Relaxed point defects in Te2MoSGa (R3m)

Each is one defect in a periodic cell, named by the atoms that it adds and removes. Nearby atoms may have rearranged, and its site needn't be the most stable one. Unless it was free, the lattice is the bulk crystal's, which may come from another functional.

Te in place of one Ga atom (Ga17Mo18S18Te37, charge -3), loosely relaxed in r2SCAN+rVV10:
90
Lattice="-5.3335 -9.238 0 5.3335 -9.238 0 1.7778 1.0264 22.0811" pbc="T T T"
Mo -0.001 -8.215 1.734
Mo -1.784 -5.13 1.731
Mo 1.783 -5.128 1.73
Mo 0 -14.377 1.752
Mo -1.78 -11.291 1.752
Mo 1.78 -11.291 1.752
Mo -3.564 -8.217 1.786
Mo 3.561 -8.218 1.786
Mo -0.002 -2.049 1.783
Te 1.782 -15.393 3.54
Te 0.002 -12.326 3.533
Te 3.551 -12.334 3.54
Te -1.767 -9.248 3.541
Te 1.768 -9.248 3.542
Te 0.001 -6.162 3.512
Te 3.55 -6.153 3.54
Te 1.785 -3.094 3.54
Te 5.334 -9.246 3.574
Te 0.002 -14.367 7.123
Te -1.776 -11.29 7.122
Te 1.782 -11.288 7.135
Te -3.551 -8.208 7.117
Te 0.005 -8.206 7.123
Te 3.557 -8.206 7.122
Te -1.772 -5.128 7.124
Te 1.781 -5.13 7.126
Te 0.003 -2.054 7.123
Mo 1.783 -15.401 8.911
Mo -0.006 -12.325 8.922
Mo 3.57 -12.326 8.924
Mo -1.775 -9.24 8.911
Mo 1.783 -9.23 8.922
Mo 5.34 -9.24 8.909
Mo 0.005 -6.161 8.918
Mo 3.56 -6.16 8.918
Mo 1.782 -3.083 8.917
Te 0.006 -14.38 10.713
Te -1.784 -11.28 10.713
Te 1.781 -11.288 10.695
Te -3.553 -8.209 10.715
Te -0.007 -8.205 10.713
Te 3.57 -8.204 10.713
Te -1.777 -5.141 10.715
Te 1.782 -5.13 10.728
Te 0.013 -2.042 10.714
S -0.164 -12.401 13.831
S 3.714 -12.401 13.834
S 1.777 -9.049 13.824
S -0.02 -6.162 14.238
S 3.575 -6.164 14.247
S 1.773 -3.065 14.222
S 1.777 -15.355 14.262
S -1.745 -9.252 14.257
S 5.301 -9.251 14.257
Ga 1.777 -11.29 14.482
Ga -0.005 -14.247 15.315
Ga -1.682 -11.354 15.308
Ga 0.113 -8.268 15.309
Ga 3.443 -8.27 15.31
Ga -3.554 -8.21 15.287
Ga 1.775 -5.128 15.292
Ga -1.771 -5.014 15.314
Ga -0.097 -2.114 15.309
Te 1.756 -11.245 16.893
Ga -3.558 -8.216 17.687
Ga 1.771 -5.13 17.724
Ga -0.014 -14.187 17.771
Ga -1.618 -11.397 17.771
Ga 0.175 -8.32 17.764
Ga 3.377 -8.315 17.766
Ga -1.778 -4.949 17.772
Ga -0.175 -2.156 17.773
S 1.771 -15.374 18.699
S -1.753 -9.254 18.696
S 5.305 -9.25 18.697
S -0.032 -6.175 18.698
S 3.576 -6.176 18.701
S 1.768 -3.052 18.708
S -0.229 -12.459 19.198
S 3.767 -12.454 19.195
S 1.777 -8.968 19.212
Te 1.779 -11.298 22.041
Te -0.023 -8.206 22.044
Te 3.579 -8.208 22.045
Te -1.782 -5.165 22.044
Te 5.341 -5.165 22.045
Te 1.78 -5.138 22.01
Te 0.018 -2.042 22.041
Te 3.538 -2.038 22.042
Te 1.778 1.022 22.06

Te in place of one Ga atom (Ga17Mo18S18Te37, charge -2, atomic moments summing to 0.6 μB), loosely relaxed in r2SCAN+rVV10:
90
Lattice="-5.3335 -9.238 0 5.3335 -9.238 0 1.7778 1.0264 22.0811" pbc="T T T"
Te -5.324 -9.229 0.006
Te -1.798 -9.229 0.004
Te -3.561 -6.185 0.005
Mo 0.004 -14.364 1.787
Mo -1.773 -11.283 1.787
Mo 1.785 -11.281 1.777
Mo -3.56 -8.21 1.816
Mo -0.001 -8.206 1.767
Mo 3.565 -8.201 1.799
Mo -1.781 -5.123 1.764
Mo 1.779 -5.123 1.77
Mo 0.012 -2.04 1.798
Te 1.786 -15.386 3.575
Te 0.01 -12.313 3.566
Te 3.56 -12.319 3.564
Te -1.764 -9.239 3.576
Te 1.777 -9.235 3.564
Te 5.333 -9.238 3.595
Te 0 -6.157 3.55
Te 3.554 -6.148 3.57
Te 1.788 -3.085 3.571
Te 0.001 -14.365 7.108
Te -1.777 -11.287 7.108
Te 1.78 -11.286 7.119
Te -3.554 -8.207 7.102
Te 0.004 -8.205 7.109
Te 3.555 -8.206 7.107
Te -1.773 -5.126 7.109
Te 1.78 -5.128 7.109
Te 0.001 -2.051 7.107
Mo 1.782 -15.401 8.898
Mo -0.004 -12.322 8.907
Mo 3.565 -12.322 8.909
Mo -1.778 -9.236 8.897
Mo 1.781 -9.231 8.907
Mo 5.338 -9.239 8.897
Mo 0.004 -6.159 8.903
Mo 3.557 -6.16 8.901
Mo 1.779 -3.083 8.902
Te 0.002 -14.378 10.692
Te -1.788 -11.278 10.691
Te 1.777 -11.287 10.685
Te -3.557 -8.208 10.7
Te -0.009 -8.204 10.697
Te 3.566 -8.205 10.697
Te -1.778 -5.137 10.698
Te 1.779 -5.129 10.706
Te 0.008 -2.042 10.697
S -0.214 -12.43 13.826
S 3.666 -12.394 13.89
S 1.751 -9.118 13.886
S 1.778 -15.377 14.222
S -1.779 -9.239 14.202
S -0.034 -6.19 14.24
S 3.529 -6.213 14.215
S 1.715 -3.088 14.209
S 5.282 -9.265 14.269
Ga 1.684 -11.347 14.514
Ga -0.036 -14.323 15.231
Ga -1.761 -11.336 15.22
Ga 0.069 -8.283 15.306
Ga 3.435 -8.292 15.327
Ga -3.57 -8.216 15.278
Ga 1.758 -5.152 15.287
Ga -1.784 -5.043 15.314
Ga -0.117 -2.112 15.335
Te 1.88 -11.348 16.97
Ga -0.007 -14.265 17.668
Ga -1.685 -11.331 17.664
Ga -3.554 -8.206 17.684
Ga 1.775 -5.14 17.717
Ga 0.159 -8.297 17.771
Ga 3.399 -8.274 17.799
Ga -1.761 -4.951 17.769
Ga -0.124 -2.149 17.814
S 1.769 -15.361 18.691
S -1.764 -9.252 18.705
S 5.318 -9.237 18.721
S -0.019 -6.179 18.71
S 3.597 -6.129 18.728
S 1.843 -3.061 18.715
S -0.023 -12.326 18.867
S 3.862 -12.49 19.24
S 1.778 -8.95 19.195
Te 0.009 -14.371 22.075
Te -1.771 -11.28 22.074
Te 1.782 -11.29 22.078
Te 3.58 -8.197 22.078
Te 1.776 -5.131 22.051
Te 0.027 -2.034 22.079

Te in place of one Mo atom (Ga18Mo17S18Te37, charge -2), loosely relaxed in r2SCAN+rVV10:
90
Lattice="-5.3335 -9.238 0 5.3335 -9.238 0 1.7778 1.0264 22.0811" pbc="T T T"
Te 1.775 -15.397 0.047
Te -0.004 -12.317 0.043
Te -1.786 -9.24 0.044
Te 1.774 -9.242 0.046
Te -0.005 -6.154 0.049
Te 3.549 -6.16 0.047
Te -1.777 -3.081 0.047
Te 1.769 -3.081 0.047
Te 5.327 -9.24 0.054
Mo -0.006 -14.362 1.828
Mo -1.785 -11.289 1.827
Mo 1.775 -11.293 1.828
Mo -3.56 -8.208 1.834
Mo -0.008 -8.209 1.826
Mo 3.547 -8.206 1.834
Mo -1.784 -5.123 1.836
Mo 1.774 -5.123 1.835
Mo -0.005 -2.052 1.84
Te 1.77 -15.395 3.626
Te -0.004 -12.319 3.632
Te 3.553 -12.316 3.641
Te -1.779 -9.244 3.623
Te 1.769 -9.244 3.62
Te 5.328 -9.238 3.635
Te -0.004 -6.161 3.626
Te 3.555 -6.156 3.625
Te 1.775 -3.078 3.641
Te -3.337 -8.175 7.003
Te 3.323 -8.171 6.98
Te 0.003 -14.4 7.145
Te -0.006 -8.161 7.088
Te -1.771 -5.121 7.082
Te 1.768 -5.124 7.1
Te 0.006 -2.179 7.051
Te -1.767 -11.294 7.153
Te 1.792 -11.285 7.161
Mo 1.862 -15.382 8.925
Mo 3.538 -12.407 8.915
Mo 0.013 -12.337 8.919
Mo -1.658 -9.214 8.921
Mo 1.667 -9.191 8.921
Te 5.31 -8.596 8.938
Mo 3.487 -6.169 8.923
Mo -0.009 -6.13 8.921
Mo 1.818 -3.159 8.91
Te 0.006 -14.389 10.702
Te -1.772 -11.295 10.679
Te 1.795 -11.283 10.673
Te 1.768 -5.107 10.736
Te -0.004 -8.156 10.754
Te -1.761 -5.106 10.757
Te 0.015 -2.184 10.778
Te -3.324 -8.167 10.852
Te 3.313 -8.161 10.872
S 1.779 -15.392 14.101
S 0.007 -12.318 14.095
S 3.555 -12.313 14.08
S -1.77 -9.238 14.105
S 1.78 -9.237 14.105
S 5.339 -9.23 14.079
S 0.006 -6.156 14.102
S 3.566 -6.153 14.102
S 1.789 -3.078 14.078
Ga 0.007 -2.052 15.144
Ga 0.007 -14.364 15.186
Ga -1.773 -11.297 15.178
Ga 1.785 -11.296 15.18
Ga -3.554 -8.21 15.175
Ga 0.006 -8.208 15.186
Ga 3.566 -8.209 15.175
Ga -1.773 -5.123 15.17
Ga 1.786 -5.124 15.172
Ga -0.001 -14.374 17.618
Ga -1.777 -11.299 17.609
Ga 1.775 -11.298 17.612
Ga -3.554 -8.215 17.606
Ga -0.001 -8.216 17.616
Ga 3.553 -8.215 17.606
Ga -1.78 -5.136 17.603
Ga 1.778 -5.136 17.605
Ga -0.001 -2.058 17.582
S 1.78 -15.401 18.702
S -0.002 -12.32 18.711
S 3.562 -12.318 18.693
S -1.78 -9.244 18.703
S 1.779 -9.243 18.706
S 5.332 -9.247 18.689
S -0.002 -6.158 18.698
S 3.552 -6.163 18.703
S 1.77 -3.08 18.692

Te in place of one Mo atom (Ga18Mo17S18Te37, charge -1, atomic moments summing to 0.8 μB), loosely relaxed in r2SCAN+rVV10:
90
Lattice="-5.3335 -9.238 0 5.3335 -9.238 0 1.7778 1.0264 22.0811" pbc="T T T"
Te 1.773 -15.398 0.042
Te -0.005 -12.318 0.04
Te 3.554 -12.317 0.043
Te -1.786 -9.239 0.041
Te 1.773 -9.239 0.041
Te -0.006 -6.155 0.045
Te 3.548 -6.16 0.042
Te 1.77 -3.079 0.043
Te 5.327 -9.241 0.05
Mo -0.007 -14.364 1.824
Mo -1.785 -11.287 1.825
Mo 1.773 -11.288 1.825
Mo -3.561 -8.206 1.831
Mo -0.007 -8.208 1.825
Mo 3.547 -8.206 1.832
Mo -1.786 -5.124 1.83
Mo 1.773 -5.124 1.83
Mo -0.006 -2.051 1.837
Te 1.77 -15.394 3.62
Te -0.004 -12.319 3.623
Te 3.55 -12.317 3.63
Te -1.779 -9.242 3.618
Te 1.769 -9.244 3.618
Te 5.329 -9.239 3.631
Te -0.004 -6.159 3.621
Te 3.554 -6.155 3.621
Te 1.776 -3.079 3.63
Te -3.325 -8.169 6.98
Te 3.32 -8.164 6.969
Te 0.002 -14.398 7.145
Te -0.006 -8.154 7.058
Te -1.779 -5.138 7.083
Te 1.774 -5.14 7.101
Te 0.005 -2.165 7.099
Te -1.778 -11.296 7.156
Te 1.801 -11.284 7.163
Mo 1.847 -15.392 8.925
Mo 3.554 -12.423 8.915
Mo 0.011 -12.335 8.921
Mo -1.636 -9.2 8.923
Mo 1.644 -9.18 8.924
Te 5.324 -8.545 8.939
Mo 3.502 -6.172 8.924
Mo -0.012 -6.138 8.92
Mo 1.799 -3.17 8.913
Te 0.005 -14.391 10.701
Te -1.782 -11.298 10.68
Te 1.805 -11.285 10.674
Te 1.776 -5.129 10.735
Te 0.01 -2.157 10.713
Te -0.002 -8.147 10.788
Te -1.769 -5.126 10.754
Te -3.311 -8.16 10.877
Te 3.312 -8.155 10.885
S 1.781 -15.395 14.102
S 0.006 -12.32 14.092
S 3.555 -12.318 14.084
S -1.768 -9.241 14.109
S 1.78 -9.241 14.11
S 5.339 -9.232 14.085
S 0.007 -6.159 14.104
S 3.566 -6.156 14.102
S 1.789 -3.08 14.082
Ga 0.008 -14.366 15.186
Ga -1.771 -11.301 15.181
Ga 1.783 -11.3 15.183
Ga -3.552 -8.213 15.179
Ga 0.006 -8.211 15.191
Ga 3.565 -8.213 15.179
Ga -1.771 -5.127 15.176
Ga 1.787 -5.127 15.177
Ga 0.006 -2.055 15.152
Ga -0.001 -14.373 17.62
Ga -1.778 -11.297 17.614
Ga 1.775 -11.297 17.616
Ga -3.557 -8.216 17.612
Ga -0.001 -8.215 17.621
Ga 3.554 -8.216 17.612
Ga -1.779 -5.136 17.61
Ga 1.777 -5.136 17.61
Ga -0.001 -2.059 17.59
S 1.779 -15.4 18.702
S -0.002 -12.319 18.709
S 3.56 -12.318 18.696
S -1.781 -9.242 18.703
S 1.778 -9.241 18.704
S 5.332 -9.247 18.692
S -0.001 -6.158 18.702
S 3.553 -6.162 18.702
S 1.771 -3.08 18.695

Te in place of one Mo atom (Ga18Mo17S18Te37, charge +1, atomic moments summing to 0.7 μB), loosely relaxed in r2SCAN+rVV10:
90
Lattice="-5.3335 -9.238 0 5.3335 -9.238 0 1.7778 1.0264 22.0811" pbc="T T T"
Te 1.769 -15.403 0.071
Te -0.009 -12.321 0.071
Te 3.547 -12.323 0.073
Te -1.787 -9.245 0.071
Te 1.769 -9.244 0.071
Te 5.325 -9.246 0.072
Te -0.011 -6.161 0.072
Te 3.546 -6.165 0.071
Te 1.769 -3.085 0.073
Mo -0.01 -14.369 1.856
Mo -1.788 -11.291 1.861
Mo 1.768 -11.291 1.86
Mo -3.567 -8.213 1.86
Mo -0.011 -8.211 1.857
Mo 3.547 -8.213 1.86
Mo -1.79 -5.13 1.862
Mo 1.769 -5.13 1.861
Mo -0.01 -2.053 1.863
Te 1.765 -15.403 3.642
Te -0.008 -12.325 3.648
Te -1.785 -9.244 3.642
Te 1.767 -9.244 3.641
Te -0.009 -6.164 3.64
Te 3.551 -6.165 3.642
Te 3.546 -12.32 3.65
Te 5.325 -9.245 3.652
Te 1.77 -3.082 3.651
Te -3.311 -8.211 7.032
Te 3.313 -8.21 7.028
Te -1.783 -5.175 7.022
Te 1.784 -5.177 7.036
Te -0.001 -14.415 7.123
Te -1.744 -11.303 7.115
Te 1.764 -11.299 7.116
Te 0 -8.162 7.06
Te 0.01 -2.223 7.082
Mo 1.863 -15.38 8.921
Mo 0.013 -12.352 8.903
Mo 3.505 -12.441 8.858
Mo -1.636 -9.229 8.916
Mo 1.649 -9.22 8.916
Mo 3.481 -6.156 8.923
Mo -0.006 -6.134 8.896
Mo 1.85 -3.194 8.854
Te 5.334 -8.404 9.015
Te 0.011 -2.035 10.402
Te 0.005 -14.391 10.711
Te -1.766 -11.314 10.672
Te 1.79 -11.308 10.67
Te -1.753 -5.114 10.747
Te 1.756 -5.112 10.734
Te 0.003 -8.139 10.761
Te -3.242 -8.153 10.873
Te 3.25 -8.153 10.875
S 1.786 -15.387 14.094
S 0.009 -12.313 14.077
S 3.57 -12.308 14.074
S -1.766 -9.233 14.097
S 1.783 -9.232 14.097
S 5.342 -9.229 14.081
S 0.009 -6.153 14.092
S 3.565 -6.149 14.094
S 1.781 -3.069 14.074
Ga 0.01 -14.359 15.181
Ga -1.769 -11.294 15.17
Ga 1.788 -11.294 15.17
Ga -3.549 -8.206 15.18
Ga 0.009 -8.204 15.188
Ga 3.569 -8.206 15.18
Ga -1.767 -5.12 15.176
Ga 1.786 -5.12 15.176
Ga 0.01 -2.044 15.173
Ga -0.001 -14.368 17.615
Ga -1.779 -11.293 17.608
Ga 1.777 -11.293 17.608
Ga -3.557 -8.211 17.616
Ga -0.001 -8.211 17.621
Ga 3.555 -8.211 17.616
Ga -1.778 -5.13 17.612
Ga 1.776 -5.13 17.612
Ga -0.001 -2.051 17.611
S 1.778 -15.393 18.696
S -0.001 -12.313 18.695
S 3.555 -12.314 18.694
S -1.78 -9.24 18.696
S 1.778 -9.24 18.695
S 5.332 -9.236 18.698
S -0.001 -6.154 18.698
S 3.553 -6.155 18.696
S 1.777 -3.076 18.694

S in place of one Ga atom (Ga17Mo18S19Te36, charge -1), loosely relaxed in r2SCAN+rVV10:
90
Lattice="-5.3335 -9.238 0 5.3335 -9.238 0 1.7778 1.0264 22.0811" pbc="T T T"
Te 0.003 -12.325 0.017
Te -1.762 -9.264 0.018
Te 1.78 -9.269 0.021
Te -3.548 -6.183 0.017
Te 0.013 -6.176 0.011
Te 3.564 -6.2 0.028
Te -1.767 -3.085 0.026
Te 1.771 -3.08 0.032
Te 0.007 -0.028 0.027
Mo 0.005 -14.382 1.801
Mo -1.774 -11.303 1.817
Mo 1.78 -11.308 1.817
Mo -3.548 -8.226 1.807
Mo 0.008 -8.221 1.808
Mo 3.56 -8.235 1.818
Mo -1.772 -5.142 1.799
Mo 1.788 -5.142 1.802
Mo 0.001 -2.063 1.833
Te 1.787 -15.413 3.589
Te 0.004 -12.342 3.6
Te 3.557 -12.342 3.606
Te -1.769 -9.253 3.598
Te 1.78 -9.258 3.602
Te 5.345 -9.251 3.61
Te 0.009 -6.171 3.591
Te 3.565 -6.177 3.594
Te 1.787 -3.102 3.606
Te 0.011 -14.358 7.121
Te -1.768 -11.283 7.122
Te 1.789 -11.278 7.126
Te -3.545 -8.2 7.119
Te 0.011 -8.2 7.122
Te 3.568 -8.2 7.123
Te -1.767 -5.12 7.121
Te 1.789 -5.122 7.122
Te 0.012 -2.044 7.122
Mo 1.79 -15.39 8.912
Mo 0.01 -12.311 8.916
Mo 3.569 -12.312 8.916
Mo -1.768 -9.233 8.912
Mo 1.79 -9.227 8.919
Mo 5.351 -9.234 8.913
Mo 0.011 -6.149 8.914
Mo 3.57 -6.148 8.914
Mo 1.79 -3.076 8.915
Te 0.013 -14.356 10.709
Te -1.769 -11.279 10.709
Te 1.788 -11.277 10.704
Te -3.543 -8.195 10.708
Te 0.001 -8.193 10.7
Te 3.579 -8.193 10.698
Te -1.77 -5.118 10.708
Te 1.789 -5.119 10.711
Te 0.014 -2.041 10.707
S 1.799 -9 13.882
S 0.002 -12.306 14.118
S 3.604 -12.281 14.1
S 5.402 -9.252 14.081
S -0.039 -6.057 14.134
S 1.782 -15.349 14.221
S -1.763 -9.261 14.151
S 3.619 -6.05 14.162
S 1.799 -3.056 14.191
Ga 1.816 -11.07 14.788
Ga 3.63 -8.161 15.079
Ga 0.005 -8.146 15.146
Ga -3.532 -8.205 15.23
Ga -1.738 -11.303 15.334
Ga -1.787 -5.064 15.336
Ga 1.777 -5.115 15.259
Ga 0.017 -2.035 15.299
Ga 0.04 -14.303 15.375
S 1.263 -10.982 16.968
Ga 3.631 -8.288 17.488
Ga -0.022 -8.184 17.565
Ga -3.536 -8.267 17.655
Ga 1.751 -5.161 17.698
Ga -0.122 -2.169 17.748
Ga -0.047 -14.336 17.841
Ga -1.685 -11.438 17.778
Ga -1.8 -5.034 17.792
S 1.781 -9.494 18.302
S 1.776 -15.466 18.749
S -1.722 -9.276 18.686
S 5.325 -9.272 18.698
S 3.475 -6.348 18.706
S 1.728 -3.116 18.749
S -0.006 -6.221 18.759
S 3.566 -12.364 18.925
S -0.293 -12.558 19.152

S in place of one Ga atom (Ga17Mo18S19Te36, charge -3), relaxed in r2SCAN+rVV10:
90
Lattice="-5.3335 -9.238 0 5.3335 -9.238 0 1.7778 1.0264 22.0811" pbc="T T T"
Mo 0 -14.374 1.738
Mo -1.781 -11.291 1.738
Mo 1.782 -11.291 1.739
Mo 0.002 -8.22 1.726
Mo -1.783 -5.133 1.719
Mo 1.785 -5.132 1.721
Mo -3.561 -8.215 1.767
Mo 3.564 -8.218 1.773
Mo -0.002 -2.054 1.763
Te 1.783 -15.394 3.528
Te 0.002 -12.325 3.521
Te 3.553 -12.335 3.528
Te -1.768 -9.248 3.529
Te 1.772 -9.249 3.533
Te 0.002 -6.165 3.504
Te 3.554 -6.156 3.531
Te 1.784 -3.096 3.528
Te 5.338 -9.251 3.558
Te 0.004 -14.367 7.136
Te -1.774 -11.289 7.137
Te 1.781 -11.288 7.148
Te -3.551 -8.209 7.133
Te 0.006 -8.207 7.137
Te 3.559 -8.208 7.135
Te -1.772 -5.129 7.137
Te 1.781 -5.128 7.137
Te 0.003 -2.052 7.137
Mo 1.784 -15.402 8.927
Mo -0.003 -12.326 8.936
Mo 3.567 -12.326 8.937
Mo -1.774 -9.24 8.926
Mo 1.784 -9.233 8.936
Mo 5.341 -9.242 8.926
Mo 0.006 -6.161 8.933
Mo 3.56 -6.162 8.928
Mo 1.782 -3.083 8.931
Te 0.004 -14.379 10.73
Te -1.782 -11.283 10.73
Te 1.781 -11.289 10.719
Te -3.551 -8.21 10.734
Te -0.005 -8.207 10.731
Te 3.57 -8.204 10.729
Te -1.776 -5.138 10.734
Te 1.785 -5.13 10.741
Te 0.01 -2.045 10.734
S 1.789 -9.075 13.846
S -0.134 -12.396 13.876
S 3.635 -12.364 13.946
S 1.774 -15.378 14.23
S 5.313 -9.252 14.235
S -0.027 -6.155 14.229
S 1.766 -3.062 14.22
S -1.734 -9.26 14.26
S 3.578 -6.168 14.268
Ga 1.733 -11.258 14.68
Ga 0.011 -14.263 15.314
Ga -1.678 -11.361 15.317
Ga 0.13 -8.273 15.308
Ga 3.454 -8.285 15.311
Ga -3.55 -8.219 15.28
Ga -1.786 -5.051 15.311
Ga 1.765 -5.125 15.293
Ga -0.078 -2.099 15.314
S 1.546 -11.062 16.776
Ga -3.545 -8.227 17.683
Ga 1.773 -5.129 17.722
Ga 0.023 -14.193 17.769
Ga -1.582 -11.406 17.765
Ga 0.203 -8.345 17.751
Ga 3.388 -8.338 17.766
Ga -1.779 -4.969 17.765
Ga -0.155 -2.153 17.771
S 1.785 -15.399 18.714
S -1.735 -9.262 18.684
S 5.325 -9.254 18.709
S -0.029 -6.172 18.694
S 3.593 -6.179 18.668
S 1.777 -3.055 18.712
S 3.623 -12.375 19.04
S -0.15 -12.438 19.145
S 1.793 -9.015 19.185
Te 1.781 -11.295 22.027
Te -3.553 -8.219 22.047
Te -0.017 -8.209 22.03
Te 3.581 -8.208 22.032
Te -1.782 -5.159 22.027
Te 5.341 -5.165 22.032
Te 1.783 -5.143 22.004
Te 0.013 -2.048 22.023
Te 3.543 -2.047 22.026

S in place of one Ga atom (Ga17Mo18S19Te36, charge -2, atomic moments summing to 0.7 μB), loosely relaxed in r2SCAN+rVV10:
90
Lattice="-5.3335 -9.238 0 5.3335 -9.238 0 1.7778 1.0264 22.0811" pbc="T T T"
Mo -1.773 -5.135 1.748
Mo 0.011 -14.369 1.767
Mo -1.768 -11.29 1.765
Mo 1.79 -11.29 1.756
Mo -3.553 -8.213 1.791
Mo 0.009 -8.217 1.752
Mo 3.574 -8.207 1.779
Mo 1.786 -5.132 1.753
Mo 0.015 -2.053 1.768
Te 0.013 -12.32 3.548
Te 3.565 -12.329 3.542
Te 1.786 -9.245 3.547
Te 0.007 -6.167 3.535
Te 1.79 -3.091 3.548
Te 1.79 -15.393 3.555
Te 5.34 -9.25 3.568
Te -1.762 -9.246 3.555
Te 3.562 -6.156 3.552
Te 0.006 -14.367 7.121
Te -1.773 -11.287 7.122
Te 1.782 -11.288 7.127
Te -3.549 -8.207 7.118
Te 0.008 -8.206 7.121
Te 3.56 -8.209 7.121
Te -1.77 -5.127 7.121
Te 1.784 -5.127 7.121
Te 0.004 -2.051 7.122
Mo 1.787 -15.402 8.912
Mo 0.001 -12.322 8.918
Mo 3.565 -12.322 8.919
Mo -1.772 -9.237 8.911
Mo 1.784 -9.236 8.918
Mo 5.341 -9.24 8.912
Mo 0.008 -6.159 8.916
Mo 3.56 -6.162 8.913
Mo 1.782 -3.081 8.916
Te 0.004 -14.377 10.705
Te -1.781 -11.281 10.708
Te 1.781 -11.288 10.705
Te -3.551 -8.21 10.713
Te 0 -8.205 10.711
Te 3.566 -8.206 10.71
Te -1.774 -5.133 10.712
Te 1.784 -5.128 10.718
Te 0.006 -2.046 10.714
S -0.162 -12.428 13.91
S 3.582 -12.364 14.035
S 1.767 -9.159 13.961
S 1.786 -15.418 14.178
S -1.752 -9.26 14.224
S 5.292 -9.262 14.249
S -0.038 -6.167 14.233
S 3.518 -6.217 14.222
S 1.712 -3.088 14.188
Ga 1.664 -11.333 14.775
Ga -0.018 -14.375 15.217
Ga -1.768 -11.358 15.248
Ga 0.073 -8.261 15.324
Ga 3.459 -8.287 15.342
Ga -3.557 -8.236 15.273
Ga -1.807 -5.093 15.318
Ga 1.751 -5.137 15.294
Ga -0.079 -2.098 15.335
S 1.451 -10.967 16.903
Ga 0.035 -14.299 17.65
Ga -1.677 -11.361 17.676
Ga -3.528 -8.231 17.684
Ga 1.774 -5.126 17.728
Ga 0.19 -8.313 17.766
Ga 3.432 -8.275 17.814
Ga -1.776 -4.986 17.767
Ga -0.122 -2.136 17.795
S 1.778 -15.404 18.717
S -1.731 -9.272 18.698
S 5.347 -9.241 18.738
S -0.025 -6.154 18.719
S 3.618 -6.112 18.716
S 1.817 -3.061 18.747
S 0.092 -12.321 18.751
S 3.629 -12.369 19.007
S 1.809 -8.942 19.196
Te -1.761 -11.294 22.049
Te 1.788 -5.145 22.038
Te 0.016 -14.375 22.055
Te 1.787 -11.298 22.055
Te -3.539 -8.212 22.066
Te -0.01 -8.209 22.065
Te 3.59 -8.204 22.062
Te -1.774 -5.156 22.059
Te 0.023 -2.052 22.052

S in place of one Mo atom (Ga18Mo17S19Te36, charge +2), loosely relaxed in r2SCAN+rVV10:
90
Lattice="-5.3335 -9.238 0 5.3335 -9.238 0 1.7778 1.0264 22.0811" pbc="T T T"
Te 1.772 -15.399 0.106
Te -0.006 -12.315 0.113
Te 3.546 -12.323 0.106
Te -1.783 -9.241 0.11
Te 1.77 -9.242 0.109
Te 5.326 -9.239 0.102
Te -0.007 -6.158 0.116
Te 3.546 -6.161 0.107
Te 1.777 -3.084 0.106
Mo -0.008 -14.371 1.899
Mo -1.789 -11.284 1.908
Mo 1.777 -11.285 1.909
Mo -3.566 -8.209 1.901
Mo -0.006 -8.21 1.906
Mo 3.55 -8.209 1.902
Mo -1.79 -5.124 1.909
Mo 1.775 -5.124 1.91
Mo -0.007 -2.052 1.893
Te 1.766 -15.403 3.681
Te -0.004 -12.326 3.679
Te 3.564 -12.311 3.691
Te 5.329 -9.252 3.683
Te -1.786 -9.237 3.682
Te 1.778 -9.24 3.685
Te -0.005 -6.16 3.676
Te 3.558 -6.167 3.684
Te 1.762 -3.071 3.688
Te -1.787 -5.202 6.991
Te 1.787 -5.199 6.999
Te 0.001 -14.398 7.139
Te -1.739 -11.312 7.063
Te 1.757 -11.311 7.066
Te -3.416 -8.274 7.079
Te 3.417 -8.27 7.077
Te 0.002 -8.178 7.108
Te 0.009 -2.054 7.331
Mo 3.407 -12.497 8.84
Mo 1.95 -3.253 8.84
Mo 1.893 -15.431 8.896
Mo 0.014 -12.282 8.891
Mo -1.729 -9.259 8.899
Mo 1.746 -9.258 8.902
Mo 3.448 -6.198 8.898
Mo 0 -6.091 8.878
S 5.331 -8.022 8.965
Te 0.011 -1.968 10.18
Te 0.005 -14.379 10.66
Te -1.762 -11.325 10.697
Te 1.79 -11.325 10.697
Te 0.005 -8.155 10.689
Te 1.764 -5.14 10.748
Te -3.369 -8.234 10.755
Te 3.374 -8.226 10.763
Te -1.759 -5.144 10.753
S 1.784 -15.393 14.069
S 0.006 -12.315 14.061
S 3.572 -12.309 14.061
S -1.773 -9.234 14.064
S 1.785 -9.233 14.064
S 5.34 -9.24 14.068
S 0.006 -6.154 14.071
S 3.562 -6.155 14.069
S 1.773 -3.071 14.06
Ga 0.007 -14.367 15.159
Ga -1.773 -11.291 15.151
Ga 1.786 -11.291 15.151
Ga -3.551 -8.21 15.161
Ga 0.006 -8.209 15.157
Ga 3.564 -8.209 15.161
Ga -1.771 -5.126 15.159
Ga 1.786 -5.125 15.159
Ga 0.007 -2.048 15.175
Ga -0.003 -14.373 17.597
Ga -1.782 -11.293 17.593
Ga 1.777 -11.293 17.592
Ga -3.559 -8.214 17.601
Ga -0.003 -8.214 17.597
Ga 3.553 -8.214 17.601
Ga -1.781 -5.133 17.599
Ga 1.776 -5.132 17.599
Ga -0.002 -2.055 17.613
S 1.775 -15.396 18.682
S -0.002 -12.316 18.677
S 3.549 -12.318 18.687
S -1.78 -9.241 18.682
S 1.774 -9.24 18.681
S 5.331 -9.236 18.69
S -0.003 -6.159 18.681
S 3.553 -6.159 18.683
S 1.779 -3.08 18.689
